Relaxed structures: Immm Na2PtO2(011) on Cmc21 Cs2Se3(110)

7 cells of Na2PtO2(011) on 2 of Cs2Se3(110), with [31-1] along [1-10]; the film is strained by +2.2% and −2.2% in the plane and −0.1% along its normal. The learned potential PET-MAD placed the film on the substrate, for up to three pairs of terminations. DFT then relaxed up to 6 Å on each side of the interface, with the rest of the substrate held and the rest of the film rigid, and the same atoms of each slab alone.

The interface (32 Cs, 70 Na, 70 O, 35 Pt and 48 Se atoms), relaxed in r2SCAN+rVV10:
255
Lattice="6.986 0 0 0 16.3369 0 0 0 60.48" pbc="T T F"
Se 1.18 1.187 7.493
Se 1.18 9.355 7.493
Cs 4.712 0.166 7.558
Cs 4.712 8.334 7.558
Se 6.866 2.558 8.919
Se 6.866 10.727 8.919
Cs 1.022 6.276 9.579
Cs 1.022 14.445 9.579
Se 4.54 5.402 9.803
Se 4.54 13.571 9.803
Se 6.275 1.204 10.78
Cs 2.842 2.294 10.82
Se 6.275 9.372 10.78
Cs 2.842 10.462 10.82
Se 3.899 6.759 11.661
Se 3.899 14.927 11.661
Se 2.385 5.374 12.89
Se 2.385 13.543 12.89
Cs 5.897 4.11 13.039
Cs 5.897 12.279 13.039
Cs 0.321 0.026 14.016
Cs 0.321 8.195 14.016
Se 3.833 1.29 14.165
Se 3.833 9.459 14.165
Se 2.332 2.663 15.409
Se 2.332 10.831 15.409
Cs 3.43 6.387 16.169
Cs 3.43 14.555 16.169
Se 6.979 5.374 16.344
Se 6.979 13.543 16.344
Se 1.695 1.29 17.251
Se 1.695 9.459 17.251
Cs 5.244 2.303 17.426
Cs 5.244 10.471 17.426
Se 6.343 6.747 18.186
Se 6.343 14.915 18.186
Se 4.842 5.374 19.43
Se 4.842 13.543 19.43
Cs 1.368 4.11 19.579
Cs 1.368 12.279 19.579
Cs 2.778 0.026 20.556
Cs 2.778 8.195 20.556
Se 6.289 1.29 20.705
Se 6.289 9.459 20.705
Se 4.789 2.663 21.948
Se 4.789 10.831 21.948
Cs 5.887 6.387 22.709
Cs 5.887 14.555 22.709
Se 2.45 5.374 22.884
Se 2.45 13.543 22.884
Se 4.152 1.29 23.791
Se 4.152 9.459 23.791
Cs 0.715 2.303 23.966
Cs 0.715 10.471 23.966
Se 1.813 6.747 24.726
Se 1.813 14.915 24.726
Se 0.313 5.374 25.97
Se 0.313 13.543 25.97
Cs 3.824 4.11 26.119
Cs 3.824 12.279 26.119
Cs 5.234 0.026 27.096
Cs 5.234 8.195 27.096
Se 1.76 1.29 27.245
Se 1.76 9.459 27.245
Se 0.307 2.668 28.523
Se 0.459 10.605 28.927
Cs 1.466 14.506 29.128
Cs 1.303 6.45 29.154
Se 4.837 5.283 29.268
Se 4.973 13.255 29.251
Se 6.675 1.155 30.28
Cs 3.16 2.068 30.601
Se 4.593 15.089 30.733
Cs 3.736 10.198 30.824
Se 0.287 9.365 31.033
Se 4.207 6.579 31.16
Cs 6.276 4.034 32.224
Cs 6.84 12.772 32.206
Se 2.418 5.54 32.327
Se 2.958 14.738 32.467
Na 6.454 7.806 34.047
Na 0.453 0.797 34.126
Na 1.386 10.097 34.145
Na 5.258 14.98 34.21
Na 2.465 3.251 34.269
Na 4.337 5.63 34.336
Na 3.384 12.567 34.254
O 3.539 10.369 34.762
O 2.525 1.087 34.919
O 4.588 3.386 34.871
O 6.526 5.696 34.909
O 5.527 12.739 34.861
O 0.483 15.043 34.903
O 1.51 8.053 34.98
Pt 3.45 8.432 35.437
Pt 5.46 10.749 35.363
Pt 4.462 1.427 35.453
Pt 6.486 3.737 35.498
Pt 1.448 6.104 35.532
Pt 0.45 13.097 35.486
Pt 2.415 15.455 35.486
O 5.404 8.786 35.903
O 6.409 1.76 35.996
O 0.392 11.111 35.984
O 1.418 4.127 36.075
O 3.366 6.504 36.121
O 2.368 13.483 36.061
O 4.339 15.821 36.069
Na 1.573 1.92 36.828
Na 3.594 4.271 36.843
Na 5.593 6.637 36.814
Na 0.548 8.944 36.817
Na 2.569 11.247 36.773
Na 4.565 13.618 36.811
Na 6.556 15.942 36.817
Na 5.818 2.265 38.198
Na 0.828 4.616 38.222
Na 2.805 6.949 38.241
Na 4.808 9.272 38.168
Na 6.814 11.612 38.191
Na 1.82 13.951 38.22
Na 3.806 16.282 38.225
O 5.995 0.087 38.988
O 1.005 2.421 38.992
O 3.002 4.754 38.997
O 5 7.091 38.985
O 0.004 9.424 38.983
O 2.008 11.751 38.971
O 4.001 14.089 38.988
Pt 0.937 0.459 39.547
Pt 2.933 2.793 39.547
Pt 4.929 5.127 39.547
Pt 6.925 7.461 39.547
Pt 1.935 9.794 39.547
Pt 3.931 12.128 39.547
Pt 5.927 14.462 39.547
O 2.858 0.824 40.118
O 4.854 3.157 40.118
O 6.85 5.491 40.118
O 1.86 7.825 40.118
O 3.856 10.159 40.118
O 5.852 12.493 40.118
O 0.862 14.826 40.118
Na 5.031 0.966 40.876
Na 0.042 3.3 40.876
Na 2.038 5.634 40.876
Na 4.034 7.968 40.876
Na 6.029 10.302 40.876
Na 1.04 12.635 40.876
Na 3.035 14.969 40.876
Na 2.306 1.284 42.303
Na 4.302 3.618 42.303
Na 6.298 5.952 42.303
Na 1.308 8.286 42.303
Na 3.304 10.62 42.303
Na 5.3 12.954 42.303
Na 0.31 15.287 42.303
O 4.478 1.429 43.058
O 6.473 3.763 43.058
O 1.484 6.097 43.058
O 3.48 8.431 43.058
O 5.475 10.765 43.058
O 0.486 13.098 43.058
O 2.482 15.432 43.058
Pt 6.4 1.794 43.627
Pt 1.41 4.128 43.627
Pt 3.406 6.462 43.627
Pt 5.402 8.796 43.627
Pt 0.412 11.129 43.627
Pt 2.408 13.463 43.627
Pt 4.404 15.797 43.627
O 1.336 2.159 44.198
O 3.332 4.492 44.198
O 5.328 6.826 44.198
O 0.338 9.16 44.198
O 2.334 11.494 44.198
O 4.33 13.828 44.198
O 6.326 16.162 44.198
Na 3.509 2.301 44.955
Na 5.505 4.635 44.955
Na 0.515 6.969 44.955
Na 2.511 9.303 44.955
Na 4.507 11.636 44.955
Na 6.503 13.97 44.955
Na 1.513 16.304 44.955
Na 5.774 0.285 46.383
Na 0.784 2.619 46.383
Na 2.78 4.953 46.383
Na 4.776 7.287 46.383
Na 6.772 9.621 46.383
Na 1.782 11.955 46.383
Na 3.778 14.289 46.383
O 0.959 0.43 47.138
O 2.955 2.764 47.138
O 4.951 5.098 47.138
O 6.947 7.432 47.138
O 1.957 9.766 47.138
O 3.953 12.1 47.138
O 5.949 14.433 47.138
Pt 2.882 0.795 47.707
Pt 4.878 3.129 47.707
Pt 6.874 5.463 47.707
Pt 1.884 7.797 47.707
Pt 3.88 10.131 47.707
Pt 5.876 12.464 47.707
Pt 0.886 14.798 47.707
O 4.803 1.16 48.278
O 6.799 3.493 48.278
O 1.809 5.827 48.278
O 3.805 8.161 48.278
O 5.801 10.495 48.278
O 0.811 12.829 48.278
O 2.807 15.163 48.278
Na 0.005 1.296 49.035
Na 2.001 3.63 49.035
Na 3.997 5.963 49.035
Na 5.993 8.297 49.035
Na 1.003 10.631 49.035
Na 2.999 12.965 49.035
Na 4.995 15.299 49.035
Na 4.264 1.611 50.435
Na 6.26 3.945 50.435
Na 1.27 6.279 50.435
Na 3.266 8.613 50.435
Na 5.262 10.946 50.435
Na 0.272 13.28 50.435
Na 2.268 15.614 50.435
O 6.453 1.742 51.219
O 1.463 4.076 51.219
O 3.459 6.41 51.219
O 5.455 8.743 51.219
O 0.465 11.077 51.219
O 2.461 13.411 51.219
O 4.457 15.745 51.219
Pt 1.397 2.112 51.787
Pt 3.393 4.446 51.787
Pt 5.389 6.78 51.787
Pt 0.399 9.113 51.787
Pt 2.395 11.447 51.787
Pt 4.391 13.781 51.787
Pt 6.387 16.115 51.787
O 1.32 0.156 52.372
O 3.316 2.49 52.372
O 5.312 4.824 52.372
O 0.322 7.158 52.372
O 2.318 9.492 52.372
O 4.314 11.825 52.372
O 6.31 14.159 52.372
Na 3.458 0.341 53.011
Na 5.454 2.674 53.011
Na 0.464 5.008 53.011
Na 2.46 7.342 53.011
Na 4.456 9.676 53.011
Na 6.452 12.01 53.011
Na 1.462 14.344 53.011

The strained slab of Immm Na2PtO2(011) alone (70 Na, 70 O and 35 Pt atoms), relaxed in r2SCAN+rVV10:
175
Lattice="6.986 0 0 0 16.3369 0 0 0 32" pbc="T T F"
Na 0.395 0.861 6.626
Na 2.391 3.195 6.626
Na 4.387 5.529 6.626
Na 6.383 7.863 6.626
Na 1.393 10.197 6.626
Na 3.389 12.53 6.626
Na 5.385 14.864 6.626
O 2.528 1.049 7.252
O 4.523 3.383 7.252
O 6.519 5.717 7.251
O 1.53 8.051 7.252
O 3.526 10.384 7.252
O 5.522 12.718 7.252
O 0.531 15.052 7.252
Pt 4.454 1.421 7.818
Pt 6.45 3.754 7.818
Pt 1.46 6.088 7.818
Pt 3.456 8.422 7.819
Pt 5.452 10.756 7.818
Pt 0.462 13.089 7.819
Pt 2.458 15.423 7.819
O 6.379 1.792 8.404
O 1.389 4.126 8.404
O 3.385 6.46 8.404
O 5.381 8.794 8.403
O 0.392 11.127 8.404
O 2.387 13.461 8.404
O 4.383 15.795 8.404
Na 1.581 1.925 9.195
Na 3.575 4.259 9.195
Na 5.572 6.593 9.195
Na 0.582 8.926 9.196
Na 2.578 11.261 9.195
Na 4.574 13.594 9.196
Na 6.57 15.93 9.195
Na 5.827 2.257 10.579
Na 0.836 4.591 10.579
Na 2.833 6.924 10.579
Na 4.828 9.258 10.579
Na 6.825 11.592 10.579
Na 1.834 13.926 10.579
Na 3.831 16.259 10.58
O 6.016 0.064 11.358
O 1.026 2.397 11.358
O 3.022 4.731 11.358
O 5.018 7.065 11.358
O 0.028 9.399 11.358
O 2.024 11.733 11.358
O 4.02 14.067 11.358
Pt 0.96 0.433 11.913
Pt 2.956 2.767 11.913
Pt 4.952 5.101 11.913
Pt 6.948 7.435 11.913
Pt 1.958 9.769 11.913
Pt 3.954 12.103 11.913
Pt 5.95 14.437 11.913
O 2.881 0.798 12.485
O 4.877 3.132 12.485
O 6.873 5.465 12.485
O 1.883 7.799 12.485
O 3.879 10.133 12.485
O 5.875 12.467 12.485
O 0.885 14.801 12.485
Na 5.054 0.941 13.242
Na 0.065 3.274 13.242
Na 2.06 5.608 13.242
Na 4.056 7.942 13.242
Na 6.052 10.276 13.242
Na 1.062 12.61 13.242
Na 3.058 14.944 13.242
Na 2.329 1.259 14.669
Na 4.325 3.592 14.669
Na 6.321 5.926 14.669
Na 1.331 8.26 14.669
Na 3.327 10.594 14.669
Na 5.323 12.928 14.669
Na 0.333 15.262 14.669
O 4.5 1.403 15.424
O 6.496 3.737 15.424
O 1.506 6.071 15.424
O 3.502 8.405 15.424
O 5.498 10.739 15.424
O 0.508 13.073 15.424
O 2.505 15.407 15.424
Pt 6.423 1.768 15.993
Pt 1.433 4.102 15.993
Pt 3.429 6.436 15.993
Pt 5.425 8.77 15.993
Pt 0.435 11.104 15.993
Pt 2.431 13.438 15.993
Pt 4.427 15.771 15.993
O 1.359 2.133 16.564
O 3.355 4.467 16.564
O 5.351 6.801 16.564
O 0.361 9.134 16.564
O 2.357 11.468 16.564
O 4.353 13.802 16.564
O 6.349 16.136 16.564
Na 3.532 2.276 17.321
Na 5.528 4.609 17.321
Na 0.538 6.943 17.321
Na 2.534 9.277 17.321
Na 4.53 11.611 17.321
Na 6.526 13.945 17.321
Na 1.536 16.279 17.321
Na 5.797 0.26 18.748
Na 0.807 2.594 18.748
Na 2.803 4.927 18.748
Na 4.799 7.261 18.748
Na 6.795 9.595 18.748
Na 1.805 11.929 18.748
Na 3.801 14.263 18.748
O 0.982 0.405 19.503
O 2.978 2.739 19.503
O 4.974 5.072 19.503
O 6.97 7.406 19.503
O 1.98 9.74 19.503
O 3.976 12.074 19.503
O 5.972 14.408 19.503
Pt 2.905 0.77 20.073
Pt 4.901 3.103 20.073
Pt 6.897 5.437 20.073
Pt 1.907 7.771 20.073
Pt 3.903 10.105 20.073
Pt 5.899 12.439 20.073
Pt 0.909 14.773 20.073
O 4.826 1.134 20.644
O 6.822 3.468 20.644
O 1.832 5.802 20.644
O 3.828 8.136 20.644
O 5.824 10.469 20.644
O 0.834 12.803 20.644
O 2.83 15.137 20.644
Na 0.028 1.27 21.401
Na 2.024 3.604 21.401
Na 4.02 5.938 21.401
Na 6.016 8.272 21.401
Na 1.026 10.605 21.401
Na 3.022 12.939 21.401
Na 5.018 15.273 21.401
Na 4.287 1.585 22.801
Na 6.283 3.919 22.801
Na 1.293 6.253 22.801
Na 3.289 8.587 22.801
Na 5.285 10.921 22.801
Na 0.295 13.255 22.801
Na 2.291 15.588 22.801
O 6.476 1.716 23.585
O 1.486 4.05 23.585
O 3.482 6.384 23.585
O 5.478 8.718 23.585
O 0.488 11.052 23.585
O 2.484 13.385 23.585
O 4.48 15.719 23.585
Pt 1.42 2.086 24.153
Pt 3.416 4.42 24.153
Pt 5.412 6.754 24.153
Pt 0.422 9.088 24.153
Pt 2.418 11.422 24.153
Pt 4.414 13.755 24.153
Pt 6.41 16.089 24.153
O 1.342 0.131 24.738
O 3.338 2.464 24.738
O 5.335 4.798 24.738
O 0.344 7.132 24.738
O 2.34 9.466 24.738
O 4.336 11.8 24.738
O 6.332 14.133 24.738
Na 3.481 0.315 25.377
Na 5.477 2.649 25.377
Na 0.487 4.982 25.377
Na 2.483 7.316 25.377
Na 4.479 9.65 25.377
Na 6.475 11.984 25.377
Na 1.485 14.318 25.377
